Relaxed surfaces of OZrHf2Tc (P4/mmm)

Miller indices refer to the conventional cell with roughly a = 3.3 Å, c = 7.5 Å. A slab's termination, or an adsorbate's site, needn't be the most stable one. Unless it was free, the lattice is the bulk crystal's, which may come from another functional.

A (001) slab (4 Hf, 2 O, 2 Tc and 2 Zr atoms), relaxed in PBEsol with the first 4 atoms held:
10
Lattice="3.253 0 0 0 3.253 0 0 0 27.7544" pbc="T T F"
Tc 1.626 1.626 11.24
Hf 0 0 12.775
O 0 0 14.979
Zr 1.626 1.626 14.979
O 0 0 7.342
Zr 1.626 1.626 7.674
Hf 0 0 9.687
Hf 0 0 17.17
Tc 1.626 1.626 18.783
Hf 0 0 20.226
